Relaxed structures from a DFT study of an O vacancy near the interface of amorphous SiO2 on amorphous InGaZnO4 (model 2)

They can include metastable forms and reference structures, such as a clean host or a free molecule. Learned potentials proposed many of the starting structures, and made any amorphous part.

A reaction's end (Ga20HIn20O149Si35Zn20, charge +1), relaxed in r2SCAN:
245
Lattice="11 0 0 0 11 0 0 0 26.7144" pbc="T T T"
In 10.988 9.018 0.049
In 8.4 5.769 0.076
Zn 9.035 1.15 0.24
O 6.999 1.438 0.188
O 3.518 9.04 0.16
O 7.253 3.932 0.539
Zn 10.759 3.506 0.571
O 6.717 6.893 0.745
O 6.79 9.464 0.916
Zn 5.89 0.151 0.981
O 9.741 10.53 0.99
Ga 2.546 10.491 1.11
Zn 2.659 7.551 1.241
O 9.729 7.797 1.28
Zn 2.405 2.507 1.702
O 3.96 6.237 1.684
O 4.228 0.028 1.813
O 9.601 2.419 1.842
O 1.431 9.156 1.831
O 1.066 4.046 1.975
O 9.084 5.305 2.078
O 1.624 0.827 2.167
Zn 10.715 6.55 2.321
In 8.485 9.209 2.261
Zn 10.575 0.667 2.44
In 7.881 3.419 2.576
In 5.724 6.655 2.587
O 3.562 3.297 2.956
O 1.487 6.805 2.971
In 2.835 5.202 3.142
O 6.603 1.995 3.393
O 7.469 7.632 3.465
Ga 4.571 10.25 3.485
O 8.939 10.807 3.53
In 10.991 3.494 3.648
O 6.748 5.06 3.642
Ga 1.609 8.573 3.649
O 3.516 8.753 3.731
Ga 8.495 5.965 3.805
O 6.37 10.174 3.788
Zn 4.815 2.381 4.047
Zn 1.918 0.765 4.241
O 0.185 1.589 4.305
Ga 7.37 0.656 4.44
O 9.148 4.034 4.384
O 4.432 6.243 4.408
O 10.065 6.751 4.36
O 3.844 0.618 4.503
O 0.918 9.974 4.677
O 1.523 4.549 5.034
Zn 10.085 0.046 5.143
Zn 6.937 8.681 5.147
Ga 5.709 5.131 5.317
Ga 3.725 7.715 5.432
O 4.531 3.647 5.635
O 1.771 7.726 5.575
O 8.638 1.31 5.674
In 0.313 6.151 5.917
O 5.024 9.017 5.971
O 6.655 6.747 6.144
O 8.364 9.58 6.128
O 6.167 0.938 6.248
Ga 2.74 3.603 6.154
O 2.42 1.785 6.399
In 9.083 3.196 6.413
O 7.03 4.186 6.365
In 4.272 0.078 6.524
Ga 1.039 9.369 6.532
O 9.565 5.261 6.932
O 3.986 6.665 7.006
O 10.935 10.925 6.982
Ga 7.752 5.722 7.215
Zn 7.83 0.333 7.308
Zn 6.162 2.657 7.253
O 2.654 9.881 7.295
Ga 0.892 1.42 7.44
O 10.919 2.986 7.463
Zn 5.561 7.756 7.479
Ga 9.459 9.045 7.504
H 9.562 6.744 7.834
O 2.621 4.193 7.941
O 8.035 2.266 8.148
O 0.996 6.257 8.082
O 8.797 7.271 8.156
Ga 2.945 6.104 8.364
O 4.438 0.646 8.602
Zn 0.609 4.35 8.64
Zn 3.338 2.507 8.837
O 8.399 10.022 8.783
O 5.378 3.148 8.948
O 7.143 5.504 8.976
O 5.437 8.734 9.047
O 1.668 1.427 9.115
In 3.561 9.74 9.185
Ga 0.648 7.841 9.322
O 2.56 7.755 9.566
Ga 8.578 2.669 9.846
Ga 5.662 4.734 9.842
O 4.146 5.798 9.791
Ga 8.733 6.093 9.904
O 0.426 9.565 10.1
Zn 9.744 10.572 10.105
O 9.946 1.491 10.177
O 10.378 6.979 10.319
In 5.291 1.41 10.424
O 9.284 4.348 10.359
In 6.985 8.996 10.371
Ga 0.668 1.983 10.527
O 1.012 3.854 10.703
O 3.667 2.665 10.813
O 7.304 2.11 11.107
O 7.88 7.167 11.139
O 3.45 10.582 11.067
Ga 3.705 7.092 11.16
O 6.028 10.654 11.323
Ga 2.71 3.934 11.623
O 8.667 9.754 11.596
O 5.975 4.782 11.658
In 1.544 10.134 11.766
Zn 10.518 4.688 11.927
O 5.307 7.901 11.872
O 0.908 1.135 12.116
O 2.992 5.682 12.227
In 9.659 7.957 12.278
O 2.696 8.262 12.296
In 7.521 0.38 12.551
Zn 6.951 3.421 12.625
In 6.69 6.426 12.764
In 4.363 9.667 12.788
O 10.767 6.298 12.902
Zn 1.455 7.043 13.192
O 0.292 9.085 13.305
O 2.524 3.433 13.386
O 6.147 1.933 13.513
O 8.061 4.761 13.541
O 10.317 3.483 13.609
O 8.157 7.585 13.822
O 2.437 10.494 13.814
O 8.981 0.75 13.852
In 0.909 2.12 13.918
O 5.659 10.547 14.142
In 3.435 5.056 14.27
O 5.255 6.213 14.377
Si 1.126 9.863 14.501
Si 9.159 4.124 14.586
Si 5.6 1.053 14.769
O 0.158 0.084 15.008
Si 9.511 0.001 15.15
O 2.16 6.496 15.087
O 4.12 1.524 15.234
O 8.95 9.509 15.314
O 8.3 3.045 15.44
Si 8.152 8.117 15.353
O 4.011 8.242 15.577
O 1.629 2.512 15.742
Si 5.281 7.233 15.677
O 9.841 5.044 15.753
O 6.577 8.156 15.761
O 1.419 8.91 15.76
O 6.579 1.193 16.063
Si 2.515 7.766 16.054
Si 3.15 2.417 16.156
O 3.882 3.978 16.153
O 9.168 0.793 16.504
Si 7.979 1.883 16.509
O 8.843 7.256 16.51
O 5.08 6.225 16.928
Si 9.387 5.857 17.087
Si 4.649 4.752 17.427
O 2.566 7.525 17.632
O 3.161 1.944 17.683
O 5.919 3.905 17.863
O 8.228 5.088 17.913
O 7.979 2.443 18.018
O 10.552 6.189 18.157
O 0.743 0.777 18.413
Si 7.399 3.852 18.53
O 3.627 4.841 18.645
Si 2.01 1.767 18.801
Si 2.578 7.921 19.205
O 1.389 3.184 19.262
O 9.859 9.773 19.262
O 2.991 9.458 19.467
Si 10.848 0.048 19.571
Si 10.851 6.552 19.718
O 1.129 7.531 19.777
O 2.883 1.082 19.985
O 3.649 7.042 20.017
O 7.368 3.878 20.137
Si 3.788 5.449 20.152
O 9.92 1.135 20.36
O 9.683 7.425 20.444
O 0.115 5.147 20.502
Si 2.551 10.602 20.539
Si 9.281 8.988 20.609
O 0.954 10.502 20.636
Si 1.247 3.99 20.66
O 5.245 5.223 20.733
O 2.643 4.737 21.03
O 7.689 9.048 20.969
Si 6.487 4.444 21.378
Si 9.384 0.589 21.8
O 0.977 2.866 21.793
O 9.812 9.977 21.843
O 7.762 0.539 21.901
O 3.181 10.478 21.993
Si 7.231 10.012 22.224
O 5.88 3.236 22.26
O 7.332 5.476 22.256
O 5.64 9.87 22.322
O 10.032 1.512 22.954
Si 4.393 10.603 23.028
Si 0.456 2.257 23.186
O 4.869 1.097 23.4
O 9.617 4.982 23.398
O 8.812 7.399 23.371
Si 8.256 5.875 23.517
Si 5.315 2.621 23.621
O 7.83 9.729 23.715
O 1.38 1.206 24.032
O 3.965 3.366 24.191
O 0.47 3.47 24.242
O 0.942 6.001 24.285
Si 8.863 8.665 24.38
O 3.883 9.909 24.388
Si 10.777 4.89 24.491
O 6.467 2.795 24.764
O 3.211 7.34 24.824
O 10.302 9.174 24.834
O 7.551 5.622 24.921
Si 2.052 6.362 25.405
Si 3.995 8.652 25.382
O 5.576 8.313 25.464
Si 1.21 1.249 25.656
Si 3.469 3.514 25.719
O 8.159 8.178 25.793
O 2.748 4.944 25.929
O 10.234 4.907 26.044
O 10.791 1.815 26.207
O 2.39 2.341 26.256
O 1.53 10.792 26.276
Si 6.373 2.89 26.381
Si 6.738 8.239 26.549
O 1.294 7.131 26.613
O 4.766 3.163 26.679

A reaction's end (Ga20HIn20O149Si35Zn20, charge +1), relaxed in HSE06:
245
Lattice="11 0 0 0 11 0 0 0 26.7144" pbc="T T T"
In 8.34 5.679 0.025
O 3.552 9.069 0.115
In 10.994 9.051 0.053
Zn 9.023 1.163 0.213
O 6.962 1.406 0.163
O 7.229 3.892 0.533
Zn 10.732 3.522 0.584
O 6.725 6.859 0.731
Zn 5.883 0.081 0.933
O 6.825 9.426 0.904
O 9.754 10.568 0.989
Ga 2.567 10.54 1.075
Zn 2.695 7.578 1.182
O 9.803 7.888 1.358
Zn 2.376 2.593 1.681
O 3.972 6.277 1.713
O 4.241 0.011 1.81
O 9.545 2.425 1.78
O 1.488 9.179 1.771
O 1.016 4.103 1.997
O 9.056 5.341 2.047
O 1.659 0.881 2.127
Zn 10.726 6.546 2.317
In 8.513 9.245 2.265
Zn 10.585 0.74 2.414
In 7.899 3.433 2.582
In 5.744 6.663 2.583
O 3.494 3.338 3.009
O 1.494 6.846 2.991
In 2.86 5.271 3.184
O 6.622 2.044 3.425
O 7.461 7.651 3.448
Ga 4.567 10.283 3.497
O 8.941 10.813 3.55
O 6.753 5.083 3.639
Ga 1.635 8.621 3.571
In 0.051 3.592 3.738
Ga 8.489 5.995 3.783
O 3.512 8.787 3.779
O 6.364 10.209 3.774
Zn 4.822 2.432 4.051
Zn 1.964 0.898 4.2
O 0.182 1.645 4.224
Ga 7.376 0.675 4.441
O 9.162 4.065 4.369
O 4.431 6.284 4.425
O 10.054 6.735 4.391
O 3.88 0.649 4.529
O 0.981 10.066 4.537
Zn 10.114 0.112 5.131
O 1.513 4.65 5.071
Zn 6.889 8.689 5.111
Ga 5.739 5.166 5.328
Ga 3.715 7.748 5.462
O 4.549 3.703 5.623
O 1.693 7.844 5.635
O 8.66 1.322 5.667
In 0.27 6.237 5.991
O 5.048 9.025 5.975
O 8.279 9.565 6.142
O 6.2 0.992 6.24
Ga 2.753 3.665 6.16
O 6.629 6.717 6.155
O 2.361 1.857 6.302
Ga 1.25 9.588 6.341
In 9.025 3.234 6.377
O 7.068 4.223 6.382
In 4.368 0.086 6.54
O 0.071 10.917 6.904
O 3.915 6.74 7.038
O 9.575 5.306 7.052
Zn 7.858 0.386 7.31
Zn 6.172 2.714 7.276
Ga 7.75 5.777 7.319
O 2.763 9.901 7.281
Ga 0.899 1.501 7.418
O 10.855 3.006 7.4
Zn 5.558 7.747 7.496
H 10.623 8.475 7.521
Ga 9.012 8.829 7.616
O 2.672 4.218 7.913
O 8.039 2.28 8.134
O 0.969 6.289 8.134
Ga 2.922 6.045 8.385
O 8.227 7.35 8.354
O 4.46 0.606 8.607
Zn 10.93 4.575 8.569
O 8.344 10.107 8.816
Zn 3.3 2.605 8.898
O 5.338 3.114 8.961
O 1.665 1.484 9.09
O 7.185 5.226 9.059
O 5.422 8.708 9.08
In 3.59 9.724 9.203
Ga 0.694 7.783 9.436
O 2.574 7.732 9.6
Ga 8.611 2.698 9.811
O 4.152 5.783 9.809
Ga 5.632 4.675 9.91
Ga 8.67 6.17 9.851
O 0.479 9.562 10.031
O 9.502 4.395 10.117
Zn 9.781 10.563 10.076
O 9.965 1.499 10.159
O 10.285 7.071 10.299
In 5.306 1.392 10.392
In 6.992 8.962 10.36
Ga 0.685 1.998 10.538
O 3.716 2.656 10.86
O 1.052 3.793 10.905
O 7.345 2.163 11.088
O 3.446 10.546 11.077
Ga 3.705 7.059 11.189
O 7.842 7.128 11.2
O 6.065 10.662 11.29
O 8.684 9.73 11.563
Ga 2.746 3.887 11.715
O 5.922 4.759 11.732
In 1.54 10.108 11.761
Zn 10.586 4.673 11.935
O 5.283 7.883 11.908
O 0.905 1.095 12.113
O 3.007 5.657 12.275
In 9.608 7.943 12.313
O 2.674 8.241 12.296
In 7.562 0.393 12.484
Zn 6.92 3.399 12.666
In 6.663 6.41 12.8
In 4.343 9.643 12.789
O 10.759 6.311 12.859
Zn 1.444 7.037 13.223
O 0.281 9.067 13.296
O 6.174 1.857 13.496
O 2.604 3.401 13.476
O 8.075 4.726 13.547
O 10.334 3.458 13.621
O 2.422 10.468 13.808
O 8.951 0.684 13.86
In 0.941 2.106 13.904
O 8.127 7.568 13.861
O 5.607 10.496 14.151
In 3.454 5.067 14.311
O 5.265 6.211 14.429
Si 1.113 9.846 14.492
Si 9.169 4.09 14.591
Si 5.606 0.999 14.759
O 0.145 0.058 14.999
O 2.16 6.493 15.098
O 4.15 1.523 15.239
Si 9.505 10.962 15.157
O 8.31 3.011 15.444
Si 8.142 8.095 15.392
O 8.965 9.467 15.351
O 4.009 8.23 15.613
O 1.636 2.439 15.745
Si 5.28 7.23 15.726
O 9.848 5.015 15.755
O 6.576 8.148 15.824
O 1.413 8.895 15.751
O 6.593 1.142 16.043
Si 2.509 7.762 16.065
Si 3.159 2.394 16.15
O 3.867 3.969 16.173
O 9.172 0.763 16.506
Si 7.979 1.843 16.501
O 8.832 7.211 16.527
O 5.063 6.213 16.963
Si 9.397 5.82 17.091
Si 4.646 4.731 17.441
O 2.543 7.513 17.638
O 3.175 1.931 17.68
O 5.928 3.892 17.84
O 8.256 5.037 17.92
O 7.959 2.4 18.011
O 10.561 6.17 18.155
O 0.759 0.772 18.417
Si 7.399 3.815 18.518
O 3.645 4.812 18.672
Si 2.028 1.757 18.797
Si 2.578 7.908 19.207
O 1.412 3.173 19.265
O 9.88 9.768 19.255
O 2.993 9.442 19.459
Si 10.865 0.042 19.568
Si 10.857 6.539 19.712
O 1.135 7.514 19.785
O 2.9 1.066 19.975
O 3.653 7.033 20.012
O 7.35 3.853 20.121
Si 3.793 5.444 20.164
O 9.932 1.123 20.353
O 9.695 7.421 20.431
O 0.12 5.134 20.492
Si 2.564 10.591 20.527
Si 9.3 8.983 20.594
O 0.968 10.498 20.634
Si 1.257 3.986 20.654
O 5.245 5.227 20.756
O 2.642 4.741 21.038
O 7.711 9.043 20.953
Si 6.496 4.442 21.363
Si 9.403 0.579 21.791
O 0.981 2.869 21.786
O 9.826 9.968 21.831
O 7.785 0.526 21.904
O 3.203 10.46 21.974
O 7.363 5.478 22.21
Si 7.26 9.998 22.212
O 5.905 3.24 22.259
O 5.67 9.872 22.293
O 10.044 1.507 22.942
Si 4.423 10.6 22.994
Si 0.458 2.265 23.175
O 4.878 1.097 23.363
O 9.62 4.975 23.389
O 8.834 7.385 23.367
Si 8.262 5.867 23.486
Si 5.321 2.616 23.602
O 7.844 9.7 23.707
O 1.386 1.226 24.022
O 3.972 3.361 24.168
O 0.466 3.477 24.23
O 0.941 6.002 24.276
Si 8.878 8.644 24.377
O 3.938 9.905 24.357
Si 10.775 4.895 24.483
O 6.458 2.777 24.759
O 3.222 7.355 24.789
O 10.304 9.166 24.846
O 7.525 5.604 24.869
Si 4.027 8.652 25.349
Si 2.064 6.378 25.373
O 5.6 8.287 25.458
Si 1.212 1.283 25.642
Si 3.473 3.531 25.687
O 8.185 8.133 25.788
O 2.78 4.971 25.892
O 10.216 4.916 26.029
O 10.796 1.838 26.194
O 2.38 2.386 26.237
O 1.547 10.829 26.253
Si 6.349 2.856 26.372
Si 6.764 8.204 26.539
O 1.319 7.144 26.585
O 4.752 3.164 26.661

A reaction's end (Ga20HIn20O149Si35Zn20, charge +1), relaxed in HSE06:
245
Lattice="11 0 0 0 11 0 0 0 26.7144" pbc="T T T"
In 8.354 5.68 0.017
In 0.017 9.027 0.034
O 3.533 9.06 0.137
Zn 9.025 1.138 0.199
O 6.96 1.392 0.158
O 7.237 3.883 0.519
Zn 10.738 3.503 0.582
O 6.727 6.85 0.704
Zn 5.868 0.074 0.924
O 6.813 9.418 0.891
O 9.774 10.535 0.941
Ga 2.551 10.519 1.123
Zn 2.68 7.583 1.24
O 9.806 7.835 1.301
Zn 2.386 2.555 1.717
O 3.987 6.275 1.711
O 4.239 0.009 1.825
O 9.548 2.396 1.766
O 1.468 9.181 1.856
O 1.019 4.06 2.002
O 9.068 5.311 2.02
O 1.65 0.856 2.179
In 8.528 9.208 2.197
Zn 10.759 6.512 2.273
Zn 10.58 0.717 2.398
In 7.912 3.425 2.559
In 5.762 6.655 2.564
O 3.526 3.341 2.996
O 1.518 6.828 2.955
In 2.875 5.263 3.178
O 6.61 2.047 3.4
O 7.485 7.642 3.396
O 8.902 10.839 3.418
Ga 4.56 10.278 3.512
O 6.785 5.082 3.625
In 0.075 3.508 3.74
Ga 8.516 5.994 3.737
Ga 1.618 8.582 3.673
O 3.507 8.794 3.799
O 6.353 10.199 3.811
Zn 4.812 2.406 4.046
Zn 1.902 0.783 4.292
O 0.147 1.564 4.266
O 9.184 4.026 4.343
O 10.098 6.692 4.33
Ga 7.394 0.67 4.354
O 4.463 6.276 4.427
O 3.849 0.634 4.544
O 0.87 9.954 4.742
O 1.543 4.605 5.046
Zn 6.963 8.68 5.1
Zn 10.016 10.892 5.073
Ga 5.78 5.179 5.31
Ga 3.755 7.735 5.472
O 8.645 1.281 5.62
O 4.605 3.692 5.62
O 1.793 7.707 5.566
In 0.3 6.2 5.946
O 8.582 9.419 5.888
O 5.066 9.041 6.002
Ga 2.813 3.683 6.135
O 6.666 6.772 6.12
O 6.169 0.985 6.314
O 2.393 1.879 6.303
In 9.021 3.225 6.335
O 7.088 4.267 6.384
In 4.317 0.061 6.552
Ga 1.038 9.291 6.567
O 0.026 0.116 6.994
O 9.591 5.318 6.997
O 3.98 6.75 7.074
Zn 6.146 2.755 7.248
Zn 7.846 0.453 7.272
Ga 7.8 5.851 7.271
O 2.646 9.881 7.289
Ga 0.966 1.663 7.439
O 10.852 3.087 7.391
Ga 9.366 8.774 7.411
Zn 5.605 7.781 7.51
H 10.301 10.953 7.648
O 2.737 4.221 7.89
O 8.052 2.347 8.116
O 0.998 6.268 8.124
O 8.406 7.432 8.263
Ga 2.936 6.051 8.381
O 8.904 10.308 8.401
O 4.383 0.636 8.619
Zn 10.886 4.643 8.557
Zn 3.326 2.638 8.912
O 5.382 3.14 8.982
O 7.143 5.416 9.015
O 1.659 1.556 9.123
O 5.456 8.804 9.066
In 3.535 9.732 9.189
Ga 0.67 7.857 9.321
O 2.562 7.756 9.61
Ga 8.612 2.733 9.799
O 4.141 5.8 9.834
Ga 8.696 6.264 9.796
Ga 5.654 4.727 9.891
O 9.47 4.449 10.094
O 0.484 9.607 10.057
Zn 9.769 10.576 10.088
O 9.941 1.537 10.227
O 10.323 7.11 10.294
In 5.286 1.399 10.386
Ga 0.667 2.031 10.571
In 6.776 8.849 10.6
O 3.72 2.68 10.872
O 1.037 3.82 10.941
O 7.339 2.175 11.074
O 3.443 10.524 11.09
Ga 3.657 7.072 11.196
O 7.852 7.101 11.221
O 6.029 10.699 11.343
O 8.602 9.722 11.465
Ga 2.739 3.901 11.726
O 5.939 4.772 11.719
In 1.53 10.127 11.769
Zn 10.564 4.706 11.924
O 5.279 7.89 11.927
O 0.914 1.116 12.135
O 2.994 5.668 12.295
In 9.619 7.967 12.277
O 2.671 8.243 12.344
In 7.585 0.441 12.445
Zn 6.894 3.394 12.659
In 6.697 6.364 12.845
O 10.733 6.327 12.874
In 4.284 9.665 12.854
Zn 1.431 7.02 13.233
O 0.25 9.1 13.288
O 6.187 1.845 13.508
O 2.608 3.407 13.488
O 10.316 3.463 13.619
O 8.053 4.72 13.57
O 8.959 0.642 13.846
O 8.127 7.604 13.847
O 2.402 10.479 13.827
In 0.935 2.129 13.92
O 5.564 10.49 14.198
In 3.449 5.069 14.327
O 5.263 6.212 14.435
Si 1.088 9.85 14.499
Si 9.16 4.082 14.604
Si 5.596 1 14.773
O 0.139 0.064 15.026
O 2.146 6.482 15.111
O 4.145 1.552 15.236
Si 9.499 10.955 15.168
O 8.299 2.999 15.445
Si 8.137 8.097 15.391
O 8.973 9.459 15.385
O 3.994 8.227 15.604
Si 5.272 7.237 15.729
O 1.391 8.88 15.74
O 1.628 2.457 15.76
O 9.845 4.998 15.768
O 6.569 8.154 15.816
O 6.578 1.142 16.061
Si 2.494 7.757 16.067
Si 3.153 2.406 16.162
O 3.858 3.982 16.189
O 9.157 0.763 16.507
Si 7.964 1.84 16.513
O 8.808 7.186 16.515
O 5.056 6.225 16.969
Si 9.392 5.812 17.1
Si 4.644 4.742 17.452
O 2.538 7.518 17.64
O 3.174 1.929 17.687
O 5.929 3.9 17.836
O 8.259 5.03 17.939
O 7.951 2.397 18.021
O 10.556 6.178 18.155
O 0.759 0.776 18.424
Si 7.391 3.812 18.529
O 3.648 4.818 18.687
Si 2.028 1.758 18.808
Si 2.571 7.912 19.21
O 1.416 3.176 19.272
O 9.877 9.772 19.254
O 2.986 9.447 19.454
Si 10.863 0.044 19.574
Si 10.851 6.54 19.716
O 1.129 7.516 19.786
O 2.901 1.066 19.985
O 3.647 7.04 20.017
O 7.328 3.839 20.128
Si 3.79 5.452 20.179
O 9.93 1.127 20.356
O 9.687 7.423 20.428
O 0.117 5.134 20.492
Si 2.562 10.588 20.532
Si 9.293 8.987 20.594
O 0.966 10.5 20.638
Si 1.255 3.987 20.663
O 5.243 5.243 20.771
O 2.637 4.748 21.049
O 7.703 9.052 20.95
Si 6.485 4.438 21.374
Si 9.401 0.581 21.795
O 0.984 2.863 21.791
O 9.823 9.97 21.828
O 7.783 0.532 21.903
O 3.202 10.439 21.976
O 7.375 5.461 22.208
Si 7.257 10.005 22.216
O 5.879 3.242 22.265
O 5.668 9.872 22.315
O 10.051 1.5 22.947
Si 4.411 10.592 23.007
Si 0.468 2.255 23.184
O 8.825 7.386 23.347
O 4.854 1.097 23.361
O 9.64 4.981 23.386
Si 8.275 5.863 23.48
Si 5.303 2.612 23.609
O 7.857 9.71 23.703
O 1.393 1.211 24.031
O 3.959 3.358 24.183
O 0.48 3.471 24.231
O 0.953 5.998 24.292
Si 8.885 8.641 24.364
O 3.915 9.908 24.373
Si 10.789 4.888 24.487
O 6.449 2.765 24.756
O 3.219 7.35 24.805
O 10.32 9.14 24.826
O 7.54 5.598 24.863
Si 2.07 6.371 25.396
Si 4.009 8.654 25.368
O 5.585 8.297 25.452
Si 1.218 1.265 25.653
Si 3.469 3.52 25.708
O 8.177 8.141 25.769
O 2.778 4.961 25.918
O 10.227 4.902 26.029
O 10.799 1.824 26.186
O 2.382 2.368 26.254
O 1.55 10.816 26.281
Si 6.351 2.845 26.37
Si 6.757 8.199 26.52
O 1.326 7.145 26.605
O 4.755 3.152 26.669
